Relaxed structures from a DFT study of the etch step (*O)3Si(OH) + HF(g) → (*O)3SiF + H2O(g) (HF replacing OH) on α-cristobalite SiO2(101) with 4.9 single silanols per nm²

They can include metastable forms and reference structures, such as a clean host or a free molecule. Learned potentials proposed many of the starting structures, and made any amorphous part.

A slab (FH17O64Si32), relaxed in r2SCAN+rVV10 with the first 40 atoms held:
114
Lattice="12.8567 0 0 -2.0524 12.6918 0 0 0 22.5" pbc="T T F"
H 7.08 2.814 6
H 3.353 5.987 6
H -0.375 9.16 6
H 8.755 12.333 6
H 1.73 0.184 6.474
H 10.859 3.357 6.474
H 7.132 6.53 6.474
H 3.405 9.703 6.474
O 5.86 1.102 7.332
O 2.133 4.275 7.332
O 11.262 7.448 7.332
O 7.535 10.621 7.332
Si 6.589 2.542 7.355
Si 2.862 5.715 7.355
Si -0.866 8.888 7.355
Si 8.264 12.061 7.355
Si 2.254 0.295 7.843
O 9.267 0.518 7.774
Si 11.383 3.467 7.843
O 5.539 3.691 7.774
Si 7.656 6.64 7.843
O 1.812 6.864 7.774
Si 3.929 9.813 7.843
O 10.941 10.037 7.774
O 0 2.816 7.898
O 9.129 5.989 7.898
O 5.402 9.162 7.898
O 1.675 12.335 7.898
Si 5.232 0.017 8.345
O 2.383 1.84 8.29
Si 1.505 3.19 8.345
O 11.512 5.013 8.29
Si 10.634 6.363 8.345
O 7.785 8.186 8.29
Si 6.907 9.536 8.345
O 4.058 11.358 8.29
O 7.806 2.577 8.414
O 4.078 5.75 8.414
O 0.351 8.923 8.414
O 9.481 12.096 8.414
Si 9.108 1.72 8.85
Si 10.773 11.235 8.848
O 10.408 2.676 8.864
Si 5.379 4.894 8.854
O 6.681 5.849 8.862
Si 1.65 8.065 8.856
O 2.952 9.022 8.863
O -0.773 12.185 8.867
O 5.233 0.619 9.843
O 1.543 3.823 9.829
O 10.668 7.011 9.819
O 6.931 10.192 9.819
O 10.502 10.65 10.324
O 8.933 1.143 10.35
O 5.209 4.331 10.359
O 1.471 7.495 10.358
O 9.247 5.317 11.22
O 5.501 8.506 11.218
Si 4.616 0.413 11.318
O 0.157 2.119 11.251
Si 0.9 3.556 11.282
Si 10.015 6.741 11.263
Si 6.29 9.916 11.265
O 1.795 11.691 11.411
O -0.142 4.742 11.625
O 8.979 7.927 11.618
O 5.266 11.11 11.646
O 3.627 1.637 11.661
Si 11.068 10.805 11.831
Si 9.463 1.352 11.868
Si 5.707 4.544 11.888
Si 1.952 7.69 11.895
O -0.326 10.137 11.895
O 10.929 0.728 12.088
O 7.178 3.924 12.121
O 3.435 7.091 12.116
O -1.622 12.361 12.231
O 9.562 2.912 12.256
O 5.825 6.11 12.271
O 2.051 9.245 12.312
O 5.835 0.468 12.391
Si 12.483 1.06 12.365
O 2.057 3.596 12.413
Si 8.727 4.289 12.367
O 11.181 6.758 12.382
Si 4.976 7.478 12.365
O 7.456 9.937 12.382
Si 1.14 10.582 12.407
Si 5.095 12.29 12.729
O 8.429 0.559 12.832
Si 3.396 2.774 12.798
Si -0.363 5.888 12.752
O 0.921 6.865 12.833
Si 8.764 9.06 12.755
O 10.051 10.035 12.83
O 4.664 3.776 12.85
O -0.166 1.707 13.843
O 8.952 4.973 13.827
O 5.187 8.2 13.815
O 0.979 11.121 13.91
H 0.713 1.608 14.231
O 3.083 2.112 14.243
H 9.856 4.929 14.171
O -0.736 5.199 14.18
H 6.083 8.146 14.175
O 8.388 8.364 14.178
O 4.804 11.624 14.214
H 4.91 10.667 14.301
H -0.275 4.391 14.424
H 8.787 7.511 14.378
H 1.638 11.636 14.394
H 3.745 1.541 14.655
H 3.613 12.264 14.933
F 2.788 12.661 15.264

A slab (FH17O64Si32), relaxed in r2SCAN+rVV10 with the first 40 atoms held:
114
Lattice="12.8567 0 0 -2.0524 12.6918 0 0 0 22.5" pbc="T T F"
H 7.08 2.814 6
H 3.353 5.987 6
H -0.375 9.16 6
H 8.755 12.333 6
H 1.73 0.184 6.474
H 10.859 3.357 6.474
H 7.132 6.53 6.474
H 3.405 9.703 6.474
O 5.86 1.102 7.332
O 2.133 4.275 7.332
O 11.262 7.448 7.332
O 7.535 10.621 7.332
Si 6.589 2.542 7.355
Si 2.862 5.715 7.355
Si -0.866 8.888 7.355
Si 8.264 12.061 7.355
Si 2.254 0.295 7.843
O 9.267 0.518 7.774
Si 11.383 3.467 7.843
O 5.539 3.691 7.774
Si 7.656 6.64 7.843
O 1.812 6.864 7.774
Si 3.929 9.813 7.843
O 10.941 10.037 7.774
O 0 2.816 7.898
O 9.129 5.989 7.898
O 5.402 9.162 7.898
O 1.675 12.335 7.898
Si 5.232 0.017 8.345
O 2.383 1.84 8.29
Si 1.505 3.19 8.345
O 11.512 5.013 8.29
Si 10.634 6.363 8.345
O 7.785 8.186 8.29
Si 6.907 9.536 8.345
O 4.058 11.358 8.29
O 7.806 2.577 8.414
O 4.078 5.75 8.414
O 0.351 8.923 8.414
O 9.481 12.096 8.414
Si 10.776 11.237 8.848
Si 9.108 1.72 8.853
O 10.408 2.676 8.863
Si 5.379 4.893 8.854
O 6.68 5.849 8.863
Si 1.65 8.065 8.853
O 2.952 9.021 8.865
O -0.773 12.187 8.867
O 5.236 0.641 9.83
O 1.542 3.822 9.828
O 10.675 7.009 9.819
O 6.912 10.184 9.826
O 10.531 10.654 10.333
O 8.938 1.15 10.356
O 5.198 4.328 10.356
O 1.457 7.489 10.351
O 0.146 2.112 11.241
O 9.234 5.313 11.205
O 5.487 8.501 11.236
Si 4.605 0.419 11.296
Si 0.895 3.549 11.277
Si 10.009 6.734 11.256
Si 6.276 9.914 11.279
O 1.782 11.685 11.322
O 3.597 1.626 11.641
O -0.151 4.735 11.614
O 8.976 7.925 11.599
O 5.255 11.103 11.679
Si 9.444 1.359 11.883
Si 5.688 4.531 11.888
Si 1.937 7.672 11.886
Si 11.06 10.816 11.853
O -0.326 10.166 11.981
O 10.913 0.744 12.121
O 7.164 3.92 12.113
O 3.417 7.072 12.107
O 9.547 2.921 12.274
O 5.805 6.096 12.276
O 2.039 9.23 12.302
O -1.646 12.369 12.264
O 5.814 0.469 12.37
Si 12.468 1.078 12.377
O 2.045 3.588 12.412
Si 8.708 4.296 12.36
O 11.169 6.745 12.382
Si 4.956 7.464 12.371
O 7.453 9.923 12.387
Si 1.184 10.599 12.361
Si -0.376 5.871 12.747
O 8.401 0.57 12.835
Si 3.378 2.749 12.797
O 4.648 3.752 12.843
O 0.9 6.862 12.83
Si 8.759 9.042 12.752
O 10.04 10.028 12.834
Si 5.065 12.295 12.755
O -0.154 1.749 13.842
O 8.925 5.014 13.809
O 5.137 8.17 13.831
O 1.311 11.311 13.813
H 0.748 1.697 14.19
O 3.054 2.076 14.228
H 9.82 4.95 14.172
O -0.736 5.172 14.173
H 6.03 8.146 14.198
O 8.416 8.314 14.166
O 4.763 11.679 14.246
H 8.713 7.403 14.274
H 4.772 10.72 14.341
H -0.336 4.316 14.362
H 3.709 1.484 14.635
H 1.037 10.85 14.607
H 3.561 12.563 15.03
F 5.016 0.474 15.459

A slab (FH17O64Si32), relaxed in r2SCAN+rVV10 with the first 40 atoms held:
114
Lattice="12.8567 0 0 -2.0524 12.6918 0 0 0 22.5" pbc="T T F"
H 7.08 2.814 6
H 3.353 5.987 6
H -0.375 9.16 6
H 8.755 12.333 6
H 1.73 0.184 6.474
H 10.859 3.357 6.474
H 7.132 6.53 6.474
H 3.405 9.703 6.474
O 5.86 1.102 7.332
O 2.133 4.275 7.332
O 11.262 7.448 7.332
O 7.535 10.621 7.332
Si 6.589 2.542 7.355
Si 2.862 5.715 7.355
Si -0.866 8.888 7.355
Si 8.264 12.061 7.355
Si 2.254 0.295 7.843
O 9.267 0.518 7.774
Si 11.383 3.467 7.843
O 5.539 3.691 7.774
Si 7.656 6.64 7.843
O 1.812 6.864 7.774
Si 3.929 9.813 7.843
O 10.941 10.037 7.774
O 0 2.816 7.898
O 9.129 5.989 7.898
O 5.402 9.162 7.898
O 1.675 12.335 7.898
Si 5.232 0.017 8.345
O 2.383 1.84 8.29
Si 1.505 3.19 8.345
O 11.512 5.013 8.29
Si 10.634 6.363 8.345
O 7.785 8.186 8.29
Si 6.907 9.536 8.345
O 4.058 11.358 8.29
O 7.806 2.577 8.414
O 4.078 5.75 8.414
O 0.351 8.923 8.414
O 9.481 12.096 8.414
Si 9.108 1.72 8.85
Si 10.773 11.235 8.848
O 10.408 2.676 8.864
Si 5.379 4.894 8.854
O 6.681 5.849 8.862
Si 1.65 8.065 8.857
O 2.952 9.022 8.863
O -0.773 12.185 8.867
O 5.232 0.618 9.844
O 1.543 3.823 9.829
O 10.671 7.012 9.818
O 6.931 10.189 9.82
O 10.5 10.652 10.325
O 8.932 1.147 10.352
O 5.207 4.331 10.359
O 1.47 7.496 10.358
O 0.162 2.113 11.248
O 9.247 5.314 11.213
O 5.496 8.506 11.219
Si 4.616 0.411 11.319
Si 0.901 3.553 11.281
Si 10.015 6.739 11.26
Si 6.29 9.915 11.267
O 1.797 11.688 11.412
O -0.145 4.735 11.624
O 8.977 7.922 11.611
O 5.269 11.111 11.648
O 3.625 1.634 11.661
Si 11.065 10.802 11.833
Si 9.462 1.355 11.869
Si 5.705 4.544 11.887
Si 1.948 7.688 11.897
O -0.328 10.137 11.893
O 10.928 0.732 12.087
O 7.177 3.926 12.12
O 3.431 7.09 12.118
O -1.627 12.357 12.24
O 9.56 2.914 12.263
O 5.822 6.11 12.271
O 2.046 9.242 12.317
O 5.835 0.469 12.391
Si 12.483 1.06 12.365
O 2.057 3.595 12.412
Si 8.726 4.292 12.364
O 11.179 6.753 12.381
Si 4.972 7.478 12.366
O 7.455 9.93 12.385
Si 1.138 10.581 12.408
Si 5.095 12.291 12.73
O 8.429 0.561 12.834
Si 3.395 2.772 12.797
O 4.664 3.772 12.85
Si -0.366 5.881 12.751
O 0.917 6.86 12.832
Si 8.763 9.051 12.754
O 10.049 10.028 12.83
O -0.166 1.715 13.84
O 8.951 4.988 13.82
O 5.184 8.199 13.817
O 0.973 11.122 13.91
H 0.711 1.611 14.232
O 3.082 2.11 14.243
H 9.853 4.942 14.166
O -0.739 5.189 14.177
H 6.08 8.144 14.177
O 8.395 8.343 14.172
O 4.802 11.625 14.215
H 8.764 7.47 14.342
H 4.912 10.669 14.304
H -0.301 4.362 14.402
H 1.633 11.636 14.395
H 3.745 1.543 14.657
H 3.612 12.26 14.935
F 2.787 12.66 15.264

A slab (FH15O63Si32), relaxed in r2SCAN+rVV10 with the first 40 atoms held:
111
Lattice="12.8567 0 0 -2.0524 12.6918 0 0 0 22.5" pbc="T T F"
H 7.08 2.814 6
H 3.353 5.987 6
H -0.375 9.16 6
H 8.755 12.333 6
H 1.73 0.184 6.474
H 10.859 3.357 6.474
H 7.132 6.53 6.474
H 3.405 9.703 6.474
O 5.86 1.102 7.332
O 2.133 4.275 7.332
O 11.262 7.448 7.332
O 7.535 10.621 7.332
Si 6.589 2.542 7.355
Si 2.862 5.715 7.355
Si -0.866 8.888 7.355
Si 8.264 12.061 7.355
Si 2.254 0.295 7.843
O 9.267 0.518 7.774
Si 11.383 3.467 7.843
O 5.539 3.691 7.774
Si 7.656 6.64 7.843
O 1.812 6.864 7.774
Si 3.929 9.813 7.843
O 10.941 10.037 7.774
O 0 2.816 7.898
O 9.129 5.989 7.898
O 5.402 9.162 7.898
O 1.675 12.335 7.898
Si 5.232 0.017 8.345
O 2.383 1.84 8.29
Si 1.505 3.19 8.345
O 11.512 5.013 8.29
Si 10.634 6.363 8.345
O 7.785 8.186 8.29
Si 6.907 9.536 8.345
O 4.058 11.358 8.29
O 7.806 2.577 8.414
O 4.078 5.75 8.414
O 0.351 8.923 8.414
O 9.481 12.096 8.414
Si 9.108 1.72 8.849
Si 10.778 11.239 8.846
O 10.408 2.677 8.863
Si 5.376 4.891 8.854
O 6.679 5.847 8.864
Si 1.648 8.065 8.852
O 2.952 9.019 8.865
O -0.771 12.189 8.865
O 5.265 0.627 9.841
O 1.55 3.844 9.816
O 10.648 7.006 9.824
O 6.923 10.158 9.835
O 8.943 1.136 10.346
O 5.18 4.311 10.348
O 10.552 10.664 10.335
O 1.431 7.503 10.351
O 0.16 2.123 11.205
Si 4.64 0.38 11.303
Si 0.9 3.562 11.259
O 9.219 5.35 11.264
Si 10.009 6.762 11.285
O 5.488 8.512 11.305
Si 6.308 9.908 11.302
O 1.829 11.643 11.318
O 3.61 1.572 11.646
O -0.148 4.734 11.614
O 9.006 7.97 11.651
O 5.295 11.121 11.666
Si 11.099 10.845 11.845
Si 9.472 1.37 11.86
Si 5.693 4.494 11.876
Si 1.944 7.645 11.879
O 3.422 7.022 12.026
O -0.294 10.173 11.973
O 10.938 0.741 12.089
O 7.165 3.866 12.062
O 9.579 2.933 12.222
O -1.589 12.404 12.239
Si 12.489 1.093 12.346
O 5.805 6.055 12.273
O 2.062 9.197 12.341
O 5.817 0.416 12.418
O 2.066 3.588 12.38
Si 8.694 4.28 12.368
O 11.198 6.757 12.381
Si 4.95 7.415 12.376
O 7.475 9.924 12.412
Si 1.217 10.575 12.365
Si 5.118 12.299 12.75
O 8.43 0.599 12.83
Si 3.377 2.725 12.762
O 4.66 3.702 12.839
Si -0.368 5.864 12.757
O 0.924 6.839 12.838
Si 8.815 9.097 12.807
O 10.081 10.1 12.844
O -0.154 1.786 13.806
O 1.331 11.303 13.82
O 8.803 4.9 13.859
O 5.17 7.962 13.89
H 4.87 8.845 14.121
H 0.749 1.758 14.153
O 3.007 2.037 14.192
H 9.682 5.083 14.21
O -0.71 5.158 14.178
F 4.946 11.63 14.172
H -0.419 4.248 14.306
O 8.695 8.461 14.284
H 3.466 1.222 14.419
H 7.94 7.895 14.468
H 1.094 10.791 14.596

A slab (FH15O63Si32), relaxed in r2SCAN+rVV10 with the first 40 atoms held:
111
Lattice="12.8567 0 0 -2.0524 12.6918 0 0 0 22.5" pbc="T T F"
H 7.08 2.814 6
H 3.353 5.987 6
H -0.375 9.16 6
H 8.755 12.333 6
H 1.73 0.184 6.474
H 10.859 3.357 6.474
H 7.132 6.53 6.474
H 3.405 9.703 6.474
O 5.86 1.102 7.332
O 2.133 4.275 7.332
O 11.262 7.448 7.332
O 7.535 10.621 7.332
Si 6.589 2.542 7.355
Si 2.862 5.715 7.355
Si -0.866 8.888 7.355
Si 8.264 12.061 7.355
Si 2.254 0.295 7.843
O 9.267 0.518 7.774
Si 11.383 3.467 7.843
O 5.539 3.691 7.774
Si 7.656 6.64 7.843
O 1.812 6.864 7.774
Si 3.929 9.813 7.843
O 10.941 10.037 7.774
O 0 2.816 7.898
O 9.129 5.989 7.898
O 5.402 9.162 7.898
O 1.675 12.335 7.898
Si 5.232 0.017 8.345
O 2.383 1.84 8.29
Si 1.505 3.19 8.345
O 11.512 5.013 8.29
Si 10.634 6.363 8.345
O 7.785 8.186 8.29
Si 6.907 9.536 8.345
O 4.058 11.358 8.29
O 7.806 2.577 8.414
O 4.078 5.75 8.414
O 0.351 8.923 8.414
O 9.481 12.096 8.414
Si 9.108 1.721 8.849
Si 10.778 11.238 8.846
O 10.408 2.677 8.862
Si 5.377 4.891 8.854
O 6.679 5.848 8.864
Si 1.647 8.065 8.852
O 2.953 9.019 8.866
O -0.772 12.189 8.865
O 5.263 0.627 9.841
O 1.55 3.843 9.816
O 10.649 7.008 9.823
O 6.924 10.155 9.837
O 8.944 1.137 10.347
O 5.183 4.312 10.35
O 10.552 10.662 10.334
O 1.426 7.504 10.351
O 0.15 2.131 11.207
Si 4.635 0.382 11.303
Si 0.896 3.567 11.258
O 9.214 5.354 11.258
Si 10.006 6.765 11.282
O 5.48 8.518 11.309
Si 6.307 9.909 11.304
O 1.821 11.647 11.317
O 3.608 1.577 11.644
O -0.149 4.743 11.607
O 9.002 7.974 11.644
O 5.299 11.128 11.663
Si 11.096 10.849 11.844
Si 9.469 1.374 11.863
Si 5.69 4.5 11.879
Si 1.939 7.647 11.878
O 3.416 7.022 12.022
O -0.299 10.176 11.977
O 10.934 0.745 12.099
O 7.162 3.876 12.075
O 9.576 2.939 12.222
O -1.591 12.409 12.231
Si 12.486 1.097 12.348
O 5.798 6.061 12.276
O 2.059 9.199 12.338
O 5.812 0.417 12.418
O 2.061 3.592 12.38
Si 8.695 4.287 12.367
O 11.192 6.76 12.38
Si 4.941 7.421 12.379
O 7.47 9.92 12.418
Si 1.214 10.577 12.366
Si 5.116 12.303 12.749
O 8.423 0.607 12.831
Si 3.373 2.729 12.761
O 4.655 3.706 12.839
Si -0.372 5.869 12.753
O 0.918 6.843 12.84
Si 8.815 9.096 12.806
O 10.072 10.111 12.842
O -0.148 1.783 13.81
O 1.332 11.305 13.821
O 8.821 4.918 13.854
O 5.147 7.964 13.894
H 0.758 1.76 14.149
H 4.9 8.864 14.117
O 3 2.04 14.19
H 9.708 5.067 14.202
O -0.722 5.154 14.171
F 4.944 11.63 14.17
H -0.414 4.251 14.303
O 8.713 8.451 14.28
H 3.467 1.233 14.426
H 8.042 7.781 14.438
H 1.116 10.789 14.6

A slab (FH15O63Si32), relaxed in r2SCAN+rVV10 with the first 40 atoms held:
111
Lattice="12.8567 0 0 -2.0524 12.6918 0 0 0 22.5" pbc="T T F"
H 7.08 2.814 6
H 3.353 5.987 6
H -0.375 9.16 6
H 8.755 12.333 6
H 1.73 0.184 6.474
H 10.859 3.357 6.474
H 7.132 6.53 6.474
H 3.405 9.703 6.474
O 5.86 1.102 7.332
O 2.133 4.275 7.332
O 11.262 7.448 7.332
O 7.535 10.621 7.332
Si 6.589 2.542 7.355
Si 2.862 5.715 7.355
Si -0.866 8.888 7.355
Si 8.264 12.061 7.355
Si 2.254 0.295 7.843
O 9.267 0.518 7.774
Si 11.383 3.467 7.843
O 5.539 3.691 7.774
Si 7.656 6.64 7.843
O 1.812 6.864 7.774
Si 3.929 9.813 7.843
O 10.941 10.037 7.774
O 0 2.816 7.898
O 9.129 5.989 7.898
O 5.402 9.162 7.898
O 1.675 12.335 7.898
Si 5.232 0.017 8.345
O 2.383 1.84 8.29
Si 1.505 3.19 8.345
O 11.512 5.013 8.29
Si 10.634 6.363 8.345
O 7.785 8.186 8.29
Si 6.907 9.536 8.345
O 4.058 11.358 8.29
O 7.806 2.577 8.414
O 4.078 5.75 8.414
O 0.351 8.923 8.414
O 9.481 12.096 8.414
Si 9.104 1.721 8.841
Si 5.38 4.892 8.85
O 10.41 2.672 8.865
O 6.68 5.849 8.862
Si 1.649 8.065 8.859
O 2.953 9.02 8.862
Si 10.776 11.238 8.851
O -0.774 12.19 8.866
O 5.264 0.635 9.836
O 1.546 3.8 9.84
O 10.678 7.016 9.817
O 6.912 10.174 9.829
O 8.884 1.142 10.329
O 5.216 4.293 10.341
O 10.533 10.68 10.347
O 1.459 7.505 10.363
O 9.26 5.316 11.203
Si 4.624 0.389 11.292
O 0.142 2.127 11.299
Si 0.922 3.546 11.302
Si 10.025 6.742 11.259
O 5.497 8.525 11.295
Si 6.291 9.931 11.297
O 1.783 11.672 11.301
O 3.605 1.6 11.626
O -0.106 4.743 11.641
O 8.989 7.924 11.614
O 5.291 11.143 11.675
Si 9.442 1.347 11.83
Si 5.733 4.526 11.86
Si 1.955 7.687 11.9
Si 11.074 10.819 11.865
O 10.894 0.662 11.976
O -0.309 10.185 11.963
O 7.204 3.903 12.098
O 3.429 7.06 12.089
O 9.606 2.907 12.21
O 5.836 6.091 12.209
Si 8.753 4.273 12.34
O 2.049 9.239 12.329
O -1.658 12.37 12.328
O 5.794 0.422 12.412
Si 12.412 1.057 12.357
O 2.089 3.558 12.425
O 11.189 6.748 12.381
Si 4.966 7.445 12.389
O 7.482 9.944 12.389
Si 1.197 10.607 12.384
O 8.404 0.621 12.831
Si 3.441 2.735 12.767
O 4.695 3.751 12.832
Si -0.352 5.888 12.76
O 0.923 6.873 12.848
Si 8.774 9.049 12.761
O 10.065 10.02 12.845
Si 5.093 12.312 12.767
O 12.531 1.784 13.813
O 8.976 4.945 13.809
O 5.106 8.023 13.89
O 1.287 11.218 13.878
H 1.188 12.165 14.019
H 9.886 4.927 14.139
O 3.295 1.957 14.191
O -0.726 5.184 14.183
H 5.988 8.216 14.227
O 8.426 8.34 14.181
F 4.937 11.692 14.203
H 8.744 7.442 14.322
H -0.295 4.345 14.378
H 12.482 1.228 14.593
H 3.779 2.307 14.941
